Relaxed structures: Fdd2 PtF4(010) on P4/nmm PbClF(001)

3 cells of PtF4(010) on 5 of PbClF(001), with [001] along [110]; the film is strained by +4.5% and +4.3% in the plane and −3.3% along its normal. The learned potential PET-MAD placed the film on the substrate, for up to three pairs of terminations. DFT then relaxed up to 6 Å on each side of the interface, with the rest of the substrate held and the rest of the film rigid, and the same atoms of each slab alone.

The interface (30 Cl, 126 F, 30 Pb and 24 Pt atoms), relaxed in r2SCAN+rVV10:
210
Lattice="4.0876 4.0876 0 -12.2628 8.1752 0 0 0 53.76" pbc="T T F"
Cl -6.126 4.093 7.166
Cl -2.038 4.093 7.166
Cl 2.049 4.093 7.166
Cl -10.213 8.18 7.166
Cl -6.126 8.18 7.166
Pb -0.006 2.035 8.252
Pb -8.181 6.123 8.252
Pb -4.094 6.123 8.252
Pb -0.006 6.123 8.252
Pb -8.181 10.211 8.252
F 0.001 0.006 9.748
F -2.042 2.047 9.745
F 2.046 2.047 9.745
F -4.086 4.093 9.748
F 0.001 4.093 9.748
F -6.129 6.135 9.745
F -2.042 6.135 9.745
F -8.174 8.181 9.748
F -4.086 8.181 9.748
F -6.129 10.223 9.745
Pb -6.131 4.089 11.23
Pb -2.044 4.089 11.23
Pb 2.044 4.089 11.23
Pb -10.219 8.177 11.23
Pb -6.131 8.177 11.23
Cl 0 2.044 12.297
Cl -8.175 6.131 12.297
Cl -4.088 6.131 12.297
Cl 0 6.131 12.297
Cl -8.175 10.219 12.297
Cl -6.131 4.088 14.438
Cl -2.044 4.088 14.438
Cl 2.044 4.088 14.438
Cl -10.219 8.175 14.438
Cl -6.131 8.175 14.438
Pb 0 2.044 15.483
Pb -8.175 6.131 15.483
Pb -4.088 6.131 15.483
Pb 0 6.131 15.483
Pb -8.175 10.219 15.483
F 0 0 16.965
F -2.044 2.044 16.965
F 2.044 2.044 16.965
F -4.088 4.088 16.965
F 0 4.088 16.965
F -6.131 6.131 16.965
F -2.044 6.131 16.965
F -8.175 8.175 16.965
F -4.088 8.175 16.965
F -6.131 10.219 16.965
Pb -6.131 4.088 18.446
Pb -2.044 4.088 18.446
Pb 2.044 4.088 18.446
Pb -10.219 8.175 18.446
Pb -6.131 8.175 18.446
Cl 0 2.044 19.491
Cl -8.175 6.131 19.491
Cl -4.088 6.131 19.491
Cl 0 6.131 19.491
Cl -8.175 10.219 19.491
Cl -6.131 4.088 21.632
Cl -2.044 4.088 21.632
Cl 2.044 4.088 21.632
Cl -10.219 8.175 21.632
Cl -6.131 8.175 21.632
Pb -8.159 10.24 22.602
Pb 0.012 2.045 22.661
Pb -4.055 6.098 22.747
Pb -8.177 6.15 22.668
Pb -0.038 6.162 22.715
F -12.233 8.189 23.991
F -10.206 10.207 24.017
F -6.097 10.219 24.038
F -8.128 8.19 24.05
F -2.179 2.139 24.198
F -0.099 4.193 24.19
F -4.047 8.074 24.234
F -6.007 6.056 24.282
F -4.084 4.089 24.378
F -2.067 6.128 24.354
Pb 2.124 4.026 25.579
Pb -10.189 8.245 25.596
Pb -6.219 8.318 25.629
Pb -1.942 3.987 25.703
Pb -6.229 4.189 25.733
Cl -0.058 1.896 26.314
Cl -8.23 6.158 26.374
Cl -8.056 10.401 26.356
F -3.869 4.727 27.429
Cl 0.784 5.889 27.74
F 1.888 3.149 27.95
Cl -4.439 7.516 28.055
F -8.756 8.54 28.102
F -6.292 5.301 28.168
F -0.951 3.785 28.358
F -11.347 8.658 28.695
F -6.149 10.424 28.713
Pt -4.628 5.453 29.059
Pt 0.741 4.065 29.181
Pt -9.827 7.961 29.542
F -4.826 3.694 29.804
F -2.818 5.628 29.956
F -8.028 7.082 30.031
F 2.535 4.357 30.088
F 0.589 2.488 30.255
F -2.172 2.967 30.639
F -0.251 5.031 30.609
F -3.38 8.474 30.649
F -9.033 9.672 30.583
F -5.443 6.243 30.714
F -6.961 11.407 30.983
Pt -2.034 4.643 31.469
Pt -7.306 6.04 31.512
Pt -8.916 11.425 31.515
F -4.95 9.997 32.235
F -0.383 0.957 32.327
F -3.707 4.439 32.307
F -1.767 6.499 32.294
F -7.119 7.903 32.327
F 1.678 3.201 32.373
F -1.112 3.745 32.983
F -6.482 5.101 33.032
F 1.083 5.824 33.012
F -4.371 7.236 33.005
F -9.809 8.573 32.975
F -7.981 10.553 33.028
Pt -1.32 1.884 33.812
Pt -2.683 7.334 33.812
Pt -8.133 8.697 33.812
F 0.564 2.144 34.598
F -4.886 3.507 34.598
F 2.634 4.277 34.631
F -2.816 5.639 34.631
F -8.266 7.002 34.631
F -6.249 8.957 34.598
F -2.16 2.81 35.345
F -0.089 4.96 35.297
F -5.54 6.323 35.297
F -10.99 7.685 35.297
F -3.523 8.26 35.345
F -8.973 9.623 35.345
Pt 0.039 6.652 36.125
Pt -5.411 8.014 36.125
Pt -10.861 9.377 36.125
F 1.601 3.086 36.906
F -3.849 4.449 36.906
F -5.211 9.899 36.906
F -0.265 1.035 36.966
F -1.627 6.485 36.966
F -7.077 7.848 36.966
F -0.937 3.759 37.602
F -6.387 5.122 37.602
F -7.75 10.572 37.602
F 0.926 5.806 37.664
F -4.524 7.169 37.664
F -9.974 8.531 37.664
Pt 0.723 3.928 38.45
Pt -4.727 5.291 38.45
Pt -6.089 10.741 38.45
F 2.608 4.188 39.236
F -2.842 5.55 39.236
F -8.292 6.913 39.236
F 0.59 2.233 39.269
F -4.86 3.596 39.269
F -6.222 9.046 39.269
F -2.133 2.916 39.935
F -3.496 8.367 39.935
F -8.946 9.729 39.935
F -0.117 4.854 39.982
F -5.567 6.216 39.982
F -11.017 7.579 39.982
Pt -2.005 4.608 40.763
Pt -7.455 5.971 40.763
Pt -8.817 11.421 40.763
F -0.438 1.017 41.593
F 1.745 3.096 41.56
F -3.705 4.458 41.56
F -1.801 6.467 41.593
F -7.251 7.83 41.593
F -5.068 9.908 41.56
F -1.175 3.709 42.317
F -6.625 5.072 42.317
F -7.987 10.522 42.317
F 1.06 5.61 42.549
F -4.39 6.972 42.549
F -9.84 8.335 42.549
Pt -1.281 1.891 43.161
Pt -2.644 7.341 43.161
Pt -8.094 8.703 43.161
F 0.653 2.256 43.557
F -4.797 3.619 43.557
F -6.16 9.069 43.557
F 2.936 4.19 43.998
F -2.514 5.552 43.998
F -7.964 6.915 43.998
F -2.095 2.723 44.728
F -3.458 8.173 44.728
F -8.908 9.535 44.728
Pt 1.848 2.795 45.088
Pt -3.602 4.157 45.088
Pt -4.965 9.607 45.088
F 0.565 4.095 45.46
F -4.885 5.457 45.46
F -6.248 10.907 45.46
F 0.918 1.491 46.011
F -0.444 6.941 46.011
F -5.894 8.304 46.011
F 2.95 3.148 46.55
F -2.5 4.51 46.55
F -7.95 5.873 46.55

The strained slab of Fdd2 PtF4(010) alone (96 F and 24 Pt atoms), relaxed in r2SCAN+rVV10:
120
Lattice="4.0876 4.0876 0 -12.2628 8.1752 0 0 0 32" pbc="T T F"
F -1.719 2.03 6.906
F -3.09 7.477 6.89
F -8.547 8.897 6.936
F 0.433 4.164 7.219
F -5.023 5.524 7.216
F -6.395 11.018 7.213
F 1.259 1.362 7.943
F -0.092 6.779 7.879
F -5.549 8.142 7.874
Pt 1.218 5.503 8.242
Pt -4.236 6.868 8.232
Pt -9.693 8.249 8.26
F 2.757 4.099 8.563
F -2.695 5.468 8.553
F -8.155 6.837 8.556
F -1.836 2.793 9.397
F -3.206 8.246 9.387
F -8.651 9.598 9.43
F -0.017 4.807 9.705
F -5.469 6.176 9.701
F -10.919 7.507 9.706
Pt -1.954 4.599 10.145
Pt -7.405 5.961 10.142
Pt -8.767 11.411 10.158
F -3.735 4.347 10.735
F -5.094 9.788 10.737
F 1.718 3 10.76
F -0.435 1.004 10.934
F -1.799 6.449 10.932
F -7.246 7.808 10.937
F -1.127 3.745 11.738
F -6.573 5.105 11.733
F 1.101 5.84 11.697
F -4.347 7.196 11.694
F -9.8 8.557 11.699
F -7.937 10.562 11.752
Pt -1.297 1.867 12.494
Pt -2.66 7.317 12.494
Pt -8.11 8.679 12.494
F 0.587 2.127 13.28
F -4.863 3.489 13.28
F 2.657 4.259 13.313
F -2.793 5.622 13.313
F -8.243 6.984 13.313
F -6.226 8.939 13.28
F -2.137 2.792 14.027
F -0.066 4.943 13.979
F -5.516 6.305 13.979
F -10.967 7.668 13.979
F -3.5 8.242 14.027
F -8.95 9.605 14.027
Pt 0.062 6.634 14.807
Pt -5.388 7.997 14.807
Pt -10.838 9.359 14.807
F -0.242 1.018 15.648
F 1.624 3.069 15.588
F -3.826 4.431 15.588
F -1.604 6.468 15.648
F -7.054 7.83 15.648
F -5.188 9.882 15.588
F -0.914 3.742 16.284
F -6.364 5.104 16.284
F 0.949 5.789 16.347
F -4.501 7.151 16.347
F -9.951 8.514 16.347
F -7.727 10.555 16.284
Pt 0.746 3.91 17.132
Pt -4.704 5.273 17.132
Pt -6.066 10.723 17.132
F 2.631 4.17 17.918
F -2.819 5.533 17.918
F -8.269 6.895 17.918
F 0.613 2.216 17.951
F -4.837 3.578 17.951
F -6.199 9.028 17.951
F -2.11 2.899 18.617
F -3.473 8.349 18.617
F -8.923 9.712 18.617
F -0.094 4.836 18.665
F -5.544 6.199 18.665
F -10.994 7.561 18.665
Pt -1.982 4.59 19.445
Pt -7.432 5.953 19.445
Pt -8.794 11.403 19.445
F 1.768 3.078 20.242
F -3.682 4.441 20.242
F -5.045 9.891 20.242
F -0.415 1 20.275
F -1.778 6.45 20.275
F -7.228 7.812 20.275
F -1.152 3.692 20.999
F -6.602 5.054 20.999
F -7.964 10.504 20.999
F 1.083 5.592 21.231
F -4.367 6.955 21.231
F -9.817 8.317 21.231
Pt -1.258 1.873 21.843
Pt -2.621 7.323 21.843
Pt -8.071 8.686 21.843
F 0.676 2.239 22.239
F -4.774 3.601 22.239
F -6.137 9.052 22.239
F 2.959 4.172 22.68
F -2.491 5.535 22.68
F -7.941 6.897 22.68
F -2.072 2.705 23.41
F -3.435 8.155 23.41
F -8.885 9.518 23.41
Pt 1.871 2.777 23.77
Pt -3.579 4.14 23.77
Pt -4.942 9.59 23.77
F 0.588 4.077 24.142
F -4.862 5.439 24.142
F -6.225 10.89 24.142
F 0.941 1.474 24.693
F -0.421 6.924 24.693
F -5.871 8.287 24.693
F 2.973 3.13 25.232
F -2.477 4.493 25.232
F -7.927 5.855 25.232
